Relaxed structures: Ama2 Sr2GeSe4(100) on Fm-3m MgS(100)

2 cells of Sr2GeSe4(100) on 6 of MgS(100), with [001] along [011]; the film is strained by +4.1% and −1.5% in the plane and −0.2% along its normal. The learned potential PET-MAD placed the film on the substrate, for up to three pairs of terminations. DFT then relaxed up to 6 Å on each side of the interface, with the rest of the substrate held and the rest of the film rigid, and the same atoms of each slab alone.

The interface (8 Ge, 42 Mg, 42 S, 32 Se and 16 Sr atoms), relaxed in r2SCAN+rVV10:
140
Lattice="7.3259 0 0 0 10.9889 0 0 0 51.2" pbc="T T F"
S 1.83 1.828 6.73
S 5.493 1.828 6.73
S 1.83 5.491 6.73
S 5.493 5.491 6.73
S 1.83 9.153 6.73
S 5.493 9.153 6.73
Mg 3.66 -0.001 6.914
Mg 7.323 -0.001 6.914
Mg 3.66 3.662 6.914
Mg 7.323 3.662 6.914
Mg 3.66 7.325 6.914
Mg 7.323 7.325 6.914
Mg 1.831 1.831 9.342
Mg 5.494 1.831 9.342
Mg 1.831 5.494 9.342
Mg 5.494 5.494 9.342
Mg 1.831 9.156 9.342
Mg 5.494 9.156 9.342
S -0.001 3.66 9.422
S 3.662 3.66 9.422
S -0.001 7.323 9.422
S 3.662 7.323 9.422
S -0.001 10.986 9.422
S 3.662 10.986 9.422
Mg 0 0 11.986
Mg 3.663 0 11.986
S 1.831 1.831 11.986
S 5.494 1.831 11.986
Mg 0 3.663 11.986
Mg 3.663 3.663 11.986
S 1.831 5.494 11.986
S 5.494 5.494 11.986
Mg 0 7.326 11.986
Mg 3.663 7.326 11.986
S 1.831 9.157 11.986
S 5.494 9.157 11.986
S 0 0 14.576
S 3.663 0 14.576
Mg 1.831 1.831 14.576
Mg 5.494 1.831 14.576
S 0 3.663 14.576
S 3.663 3.663 14.576
Mg 1.831 5.494 14.576
Mg 5.494 5.494 14.576
S 0 7.326 14.576
S 3.663 7.326 14.576
Mg 1.831 9.157 14.576
Mg 5.494 9.157 14.576
Mg 0 0 17.166
Mg 3.663 0 17.166
S 1.831 1.831 17.166
S 5.494 1.831 17.166
Mg 0 3.663 17.166
Mg 3.663 3.663 17.166
S 1.831 5.494 17.166
S 5.494 5.494 17.166
Mg 0 7.326 17.166
Mg 3.663 7.326 17.166
S 1.831 9.157 17.166
S 5.494 9.157 17.166
S 3.654 0.005 19.731
S 7.315 0.005 19.725
S 3.66 3.678 19.675
Mg 1.793 1.819 19.788
Mg 5.512 1.835 19.791
S 0.011 3.679 19.826
Mg 1.833 5.491 19.816
Mg 5.518 5.494 19.785
S 0.02 7.306 19.753
S 3.667 7.312 19.782
Mg 1.836 9.165 19.786
Mg 5.491 9.165 19.797
Mg 3.585 3.536 22.058
Mg 7.304 0.019 22.264
Mg 0.025 7.357 22.251
Mg 3.648 10.963 22.27
S 1.821 1.789 22.399
S 5.412 1.831 22.376
S 5.535 5.516 22.41
Mg 3.673 7.472 22.352
S 1.788 9.176 22.362
S 5.537 9.195 22.363
Mg 0.018 3.597 22.603
S 1.954 5.457 22.601
Sr 4.278 5.194 24.997
Se 6.693 3.037 25.324
Se 3.437 8.187 25.253
Se 2.107 0.83 26.65
Se 6.631 9.909 26.873
Ge 0.978 2.843 27.065
Se 6.056 6.166 27.087
Ge 4.949 8.271 27.082
Se 2.563 4.588 27.334
Sr 4.929 1.459 27.414
Sr 1.34 7.501 27.355
Se 7.125 2.736 29.11
Se 3.658 8.504 29.075
Sr 1.077 10.825 29.504
Sr 4.641 5.255 29.612
Se 3.515 2.153 30.225
Se 7.178 7.648 30.225
Se 6.537 0.544 32.167
Ge 4.858 2.204 32.169
Sr 1.328 3.174 32.17
Se 5.941 4.332 32.171
Se 2.874 6.039 32.167
Ge 1.195 7.699 32.169
Sr 4.991 8.668 32.17
Se 2.278 9.826 32.171
Se 3.515 2.158 34.114
Se 7.178 7.652 34.114
Sr 4.59 5.245 34.736
Sr 0.927 10.74 34.736
Se 7.177 2.83 35.357
Se 3.514 8.325 35.357
Se 2.259 0.678 37.305
Sr 4.978 1.842 37.307
Ge 1.176 2.807 37.306
Se 2.864 4.475 37.307
Se 5.922 6.172 37.305
Sr 1.315 7.337 37.307
Ge 4.839 8.302 37.306
Se 6.527 9.97 37.307
Se 7.176 2.831 39.255
Se 3.513 8.325 39.255
Sr 0.902 10.766 39.867
Sr 4.722 5.176 39.955
Se 3.502 2.23 40.383
Se 7.3 7.547 40.406
Sr 1.272 3.569 42.036
Sr 5.051 8.473 42.203
Se 2.433 9.845 42.298
Se 6.243 0.455 42.357
Ge 1.289 7.751 42.38
Ge 4.621 2.205 42.465
Se 2.958 6.117 42.537
Se 5.773 4.217 42.779
Se 2.997 2.082 44.184
Se 7.249 7.915 44.299
Sr 0.883 10.848 44.493

The strained slab of Ama2 Sr2GeSe4(100) alone (8 Ge, 32 Se and 16 Sr atoms), relaxed in r2SCAN+rVV10:
56
Lattice="7.3259 0 0 0 10.9889 0 0 0 33.6" pbc="T T F"
Sr 4.543 5.157 7.024
Se 3.59 8.077 7.244
Se 6.656 2.929 7.353
Se 2.103 0.77 8.758
Se 6.625 9.874 9.002
Ge 0.955 2.786 9.078
Se 2.595 4.535 9.188
Se 6.103 6.126 9.234
Ge 4.957 8.225 9.165
Sr 1.394 7.508 9.328
Sr 4.929 1.446 9.493
Se 3.637 8.429 11.141
Se 7.159 2.765 11.162
Sr 1.049 10.799 11.585
Sr 4.579 5.208 11.671
Se 3.513 2.142 12.289
Se 7.176 7.636 12.289
Se 6.535 0.533 14.231
Ge 4.856 2.193 14.233
Sr 1.326 3.162 14.234
Se 5.939 4.32 14.235
Se 2.873 6.027 14.231
Ge 1.193 7.687 14.233
Sr 4.989 8.657 14.234
Se 2.276 9.815 14.235
Se 3.513 2.146 16.178
Se 7.176 7.641 16.178
Sr 4.588 5.234 16.799
Sr 0.925 10.728 16.799
Se 7.175 2.819 17.42
Se 3.512 8.313 17.42
Se 2.257 0.666 19.369
Sr 4.976 1.831 19.37
Ge 1.174 2.796 19.37
Se 2.862 4.464 19.371
Se 5.92 6.161 19.369
Sr 1.313 7.325 19.37
Ge 4.837 8.29 19.37
Se 6.525 9.958 19.371
Se 7.174 2.82 21.318
Se 3.511 8.314 21.318
Sr 0.9 10.755 21.93
Sr 4.72 5.164 22.018
Se 3.5 2.219 22.447
Se 7.299 7.536 22.469
Sr 1.271 3.558 24.099
Sr 5.049 8.461 24.267
Se 6.241 0.443 24.421
Ge 1.287 7.74 24.444
Se 2.432 9.834 24.361
Ge 4.619 2.193 24.528
Se 2.957 6.105 24.6
Se 5.771 4.206 24.842
Se 2.995 2.07 26.248
Se 7.247 7.903 26.362
Sr 0.881 10.836 26.556
